Relaxed structures: P-3m1 ZrS2(0001) on F-43m DyNiSb(100)

10 cells of ZrS2(0001) on 6 of DyNiSb(100), with [1-100] along [001]; the film is strained by +2.7% and −1.2% in the plane and −0.2% along its normal. The learned potential PET-MAD placed the film on the substrate, for up to three pairs of terminations. DFT then relaxed up to 6 Å on each side of the interface, with the rest of the substrate held and the rest of the film rigid, and the same atoms of each slab alone.

The interface (42 Dy, 42 Ni, 80 S, 42 Sb and 40 Zr atoms), relaxed in r2SCAN+rVV10:
246
Lattice="4.4503 4.4503 0 -13.3509 13.3509 0 0 0 57.6" pbc="T T F"
Ni -2.224 4.453 7.147
Ni -6.674 8.903 7.147
Ni -11.124 13.354 7.147
Sb -2.228 2.236 8.297
Dy 0.083 4.453 8.337
Dy 4.364 4.454 8.337
Sb -6.679 6.686 8.297
Sb -2.227 6.668 8.294
Dy -4.367 8.904 8.337
Dy -0.086 8.904 8.337
Sb -11.129 11.136 8.297
Sb -6.678 11.119 8.294
Dy -8.818 13.354 8.337
Dy -4.537 13.354 8.337
Sb -11.128 15.569 8.294
Ni 0 2.228 9.912
Ni -4.451 6.678 9.912
Ni 0 6.678 9.912
Ni -8.901 11.128 9.912
Ni -4.45 11.129 9.912
Ni -8.9 15.579 9.912
Dy -2.227 2.232 11.476
Sb 0.006 4.45 11.477
Sb 4.44 4.451 11.477
Dy -6.677 6.683 11.476
Dy -2.226 6.669 11.476
Sb -4.445 8.9 11.477
Sb -0.01 8.902 11.477
Dy -11.128 11.133 11.476
Dy -6.676 11.119 11.476
Sb -8.895 13.351 11.477
Sb -4.461 13.352 11.477
Dy -11.126 15.57 11.476
Ni -2.225 4.45 13.049
Ni 2.225 4.45 13.049
Ni -6.675 8.901 13.049
Ni -2.225 8.901 13.049
Ni -11.126 13.351 13.049
Ni -6.675 13.351 13.049
Dy 0 0 14.622
Sb -2.225 2.225 14.622
Sb 2.225 2.225 14.622
Dy -4.45 4.45 14.622
Dy 0 4.45 14.622
Sb -6.675 6.675 14.622
Sb -2.225 6.675 14.622
Dy -8.901 8.901 14.622
Dy -4.45 8.901 14.622
Sb -11.126 11.126 14.622
Sb -6.675 11.126 14.622
Dy -8.901 13.351 14.622
Ni 0 2.225 16.196
Ni -4.45 6.675 16.196
Ni 0 6.675 16.196
Ni -8.901 11.126 16.196
Ni -4.45 11.126 16.196
Ni -8.901 15.576 16.196
Sb 0 0 17.769
Dy -2.225 2.225 17.769
Dy 2.225 2.225 17.769
Sb -4.45 4.45 17.769
Sb 0 4.45 17.769
Dy -6.675 6.675 17.769
Dy -2.225 6.675 17.769
Sb -8.901 8.901 17.769
Sb -4.45 8.901 17.769
Dy -11.126 11.126 17.769
Dy -6.675 11.126 17.769
Sb -8.901 13.351 17.769
Ni -2.225 4.45 19.343
Ni 2.225 4.45 19.343
Ni -6.675 8.901 19.343
Ni -2.225 8.901 19.343
Ni -11.126 13.351 19.343
Ni -6.675 13.351 19.343
Dy 0 0 20.916
Sb -2.225 2.225 20.916
Sb 2.225 2.225 20.916
Dy -4.45 4.45 20.916
Dy 0 4.45 20.916
Sb -6.675 6.675 20.916
Sb -2.225 6.675 20.916
Dy -8.901 8.901 20.916
Dy -4.45 8.901 20.916
Sb -11.126 11.126 20.916
Sb -6.675 11.126 20.916
Dy -8.901 13.351 20.916
Ni 0 2.225 22.489
Ni -4.45 6.675 22.489
Ni 0 6.675 22.489
Ni -8.901 11.126 22.489
Ni -4.45 11.126 22.489
Ni -8.901 15.576 22.489
Dy -2.208 2.219 24.023
Dy -6.661 6.665 24.018
Dy -2.245 6.683 24.005
Dy -6.689 11.125 24.031
Dy 2.22 2.218 24.056
Sb 0.003 4.469 24.053
Sb -4.454 8.918 24.108
Sb -0.006 8.876 24.089
Dy -11.11 11.139 24.065
Sb -4.452 13.331 24.077
Sb -8.898 13.376 24.128
Sb -8.889 17.782 24.117
Ni -2.252 4.453 25.595
Ni 2.27 4.457 25.635
Ni -6.651 8.88 25.637
Ni -2.248 8.896 25.667
Ni -11.117 13.358 25.721
Ni -6.691 13.358 25.653
Sb -2.102 2.26 27.092
Sb -6.564 6.656 27.086
Sb -2.358 6.651 27.053
Sb -6.785 11.104 27.089
Sb 2.089 2.263 27.159
Dy 0.008 4.676 27.207
Sb -10.97 11.121 27.183
Dy -4.449 13.161 27.276
Dy 0.018 8.689 27.358
Dy -4.473 9.079 27.43
Dy -8.91 17.696 27.421
Dy -8.866 13.514 27.452
Ni -0.137 2.478 28.808
Ni -4.425 6.605 28.759
Ni -8.76 11.017 28.813
S 0.173 4.443 29.932
S -3.604 3.738 30.025
S -8.742 9.044 30.017
S -0.651 0.754 30.104
S -5.151 9.828 30.108
S -7.961 12.666 30.096
S -6.08 6.338 30.239
S -2.696 7.288 30.169
S -10.508 15.073 30.34
S -11.613 11.708 30.352
Zr -1.464 2.983 31.32
Zr -0.594 6.586 31.507
Zr -5.813 11.937 31.539
Zr 2.182 3.861 31.621
Zr -9.452 11.078 31.553
Zr -4.072 5.746 31.722
Zr -6.673 8.396 31.669
Zr -3.112 9.289 31.716
Zr -12.009 13.678 31.89
Zr -8.513 14.62 31.853
S 1.525 6.002 32.845
S 0.525 2.501 32.949
S -1.951 4.984 32.92
S -7.33 10.502 32.954
S -3.818 11.402 33.023
S -6.36 13.933 33.03
S -4.67 7.804 33.13
S -1.07 8.553 33.076
S -9.964 13.011 33.205
S -9.22 16.69 33.2
S -0.858 0.889 36.027
S -3.528 3.559 36.027
S 0.033 4.449 36.027
S -6.198 6.23 36.027
S -2.638 7.12 36.027
S -8.868 8.9 36.027
S -5.308 9.79 36.027
S -11.538 11.57 36.027
S -7.978 12.46 36.027
S -10.648 15.13 36.027
Zr -1.46 2.958 37.457
Zr 2.1 3.849 37.457
Zr -4.13 5.629 37.457
Zr -0.57 6.519 37.457
Zr -6.801 8.299 37.457
Zr -3.24 9.189 37.457
Zr -9.471 10.969 37.457
Zr -5.911 11.859 37.457
Zr -12.141 13.639 37.457
Zr -8.581 14.529 37.457
S 0.604 2.355 38.885
S -2.066 5.025 38.885
S 1.494 5.915 38.885
S -4.736 7.695 38.885
S -1.176 8.585 38.885
S -7.406 10.366 38.885
S -3.846 11.256 38.885
S -10.076 13.036 38.885
S -6.516 13.926 38.885
S -9.187 16.596 38.885
S -0.858 0.889 41.874
S -3.528 3.559 41.874
S 0.033 4.449 41.874
S -6.198 6.23 41.874
S -2.638 7.12 41.874
S -8.868 8.9 41.874
S -5.308 9.79 41.874
S -11.538 11.57 41.874
S -7.978 12.46 41.874
S -10.648 15.13 41.874
Zr -1.46 2.958 43.303
Zr 2.1 3.849 43.303
Zr -4.13 5.629 43.303
Zr -0.57 6.519 43.303
Zr -6.801 8.299 43.303
Zr -3.24 9.189 43.303
Zr -9.471 10.969 43.303
Zr -5.911 11.859 43.303
Zr -12.141 13.639 43.303
Zr -8.581 14.529 43.303
S 0.604 2.355 44.732
S -2.066 5.025 44.732
S 1.494 5.915 44.732
S -4.736 7.695 44.732
S -1.176 8.585 44.732
S -7.406 10.366 44.732
S -3.846 11.256 44.732
S -10.076 13.036 44.732
S -6.516 13.926 44.732
S -9.187 16.596 44.732
S -0.001 4.422 47.657
S 3.559 5.312 47.657
S -2.671 7.092 47.657
S 0.889 7.982 47.657
S -5.341 9.762 47.657
S -1.781 10.652 47.657
S -8.011 12.432 47.657
S -4.451 13.322 47.657
S -10.682 15.102 47.657
S -7.121 15.992 47.657
Zr -1.499 2.921 49.079
Zr 2.062 3.811 49.079
Zr -4.169 5.591 49.079
Zr -0.609 6.481 49.079
Zr -6.839 8.261 49.079
Zr -3.279 9.151 49.079
Zr -9.509 10.931 49.079
Zr -5.949 11.822 49.079
Zr -12.179 13.602 49.079
Zr -8.619 14.492 49.079
S 0.564 2.319 50.505
S -2.106 4.989 50.505
S 1.454 5.88 50.505
S -4.776 7.66 50.505
S -1.216 8.55 50.505
S -7.447 10.33 50.505
S -3.886 11.22 50.505
S -10.117 13 50.505
S -6.556 13.89 50.505
S -9.227 16.56 50.505

The strained slab of P-3m1 ZrS2(0001) alone (80 S and 40 Zr atoms), relaxed in r2SCAN+rVV10:
120
Lattice="4.4503 4.4503 0 -13.3509 13.3509 0 0 0 33.6" pbc="T T F"
S -0.795 0.941 6.674
S -3.466 3.611 6.674
S 0.094 4.501 6.674
S -6.136 6.281 6.673
S -2.575 7.17 6.673
S -8.807 8.949 6.671
S -5.246 9.84 6.672
S -11.477 11.622 6.672
S -7.916 12.511 6.671
S -10.587 15.182 6.673
Zr -1.403 2.998 8.1
Zr 2.158 3.888 8.101
Zr -4.072 5.668 8.1
Zr -0.513 6.558 8.104
Zr -6.743 8.338 8.101
Zr -3.183 9.228 8.1
Zr -9.414 11.008 8.097
Zr -5.854 11.897 8.1
Zr -12.083 13.68 8.102
Zr -8.522 14.569 8.1
S 0.661 2.399 9.525
S -2.009 5.069 9.525
S 1.552 5.96 9.527
S -4.68 7.74 9.525
S -1.119 8.631 9.525
S -7.349 10.411 9.525
S -3.789 11.3 9.525
S -10.018 13.079 9.524
S -6.458 13.97 9.524
S -9.129 16.64 9.525
S -0.842 0.901 12.451
S -3.512 3.571 12.451
S 0.048 4.461 12.451
S -6.182 6.241 12.451
S -2.622 7.131 12.451
S -8.852 8.911 12.451
S -5.292 9.802 12.451
S -11.523 11.582 12.451
S -7.962 12.472 12.451
S -10.632 15.142 12.451
Zr -1.445 2.97 13.881
Zr 2.116 3.86 13.881
Zr -4.115 5.64 13.881
Zr -0.555 6.53 13.881
Zr -6.785 8.31 13.881
Zr -3.225 9.2 13.881
Zr -9.455 10.981 13.881
Zr -5.895 11.871 13.881
Zr -12.125 13.651 13.881
Zr -8.565 14.541 13.881
S 0.62 2.367 15.309
S -2.05 5.037 15.309
S 1.51 5.927 15.309
S -4.721 7.707 15.309
S -1.16 8.597 15.309
S -7.391 10.377 15.309
S -3.83 11.267 15.309
S -10.061 13.047 15.309
S -6.501 13.937 15.309
S -9.171 16.608 15.309
S -0.842 0.901 18.298
S -3.512 3.571 18.298
S 0.048 4.461 18.298
S -6.182 6.241 18.298
S -2.622 7.131 18.298
S -8.852 8.911 18.298
S -5.292 9.802 18.298
S -11.523 11.582 18.298
S -7.962 12.472 18.298
S -10.632 15.142 18.298
Zr -1.445 2.97 19.727
Zr 2.116 3.86 19.727
Zr -4.115 5.64 19.727
Zr -0.555 6.53 19.727
Zr -6.785 8.31 19.727
Zr -3.225 9.2 19.727
Zr -9.455 10.981 19.727
Zr -5.895 11.871 19.727
Zr -12.125 13.651 19.727
Zr -8.565 14.541 19.727
S 0.62 2.367 21.156
S -2.05 5.037 21.156
S 1.51 5.927 21.156
S -4.721 7.707 21.156
S -1.16 8.597 21.156
S -7.391 10.377 21.156
S -3.83 11.267 21.156
S -10.061 13.047 21.156
S -6.501 13.937 21.156
S -9.171 16.608 21.156
S 0.015 4.433 24.081
S 3.575 5.323 24.081
S -2.655 7.103 24.081
S 0.905 7.994 24.081
S -5.326 9.774 24.081
S -1.765 10.664 24.081
S -7.996 12.444 24.081
S -4.436 13.334 24.081
S -10.666 15.114 24.081
S -7.106 16.004 24.081
Zr -1.483 2.933 25.503
Zr 2.077 3.823 25.503
Zr -4.153 5.603 25.503
Zr -0.593 6.493 25.503
Zr -6.823 8.273 25.503
Zr -3.263 9.163 25.503
Zr -9.493 10.943 25.503
Zr -5.933 11.833 25.503
Zr -12.164 13.613 25.503
Zr -8.603 14.503 25.503
S 0.58 2.331 26.929
S -2.091 5.001 26.929
S 1.47 5.891 26.929
S -4.761 7.671 26.929
S -1.201 8.561 26.929
S -7.431 10.341 26.929
S -3.871 11.232 26.929
S -10.101 13.012 26.929
S -6.541 13.902 26.929
S -9.211 16.572 26.929
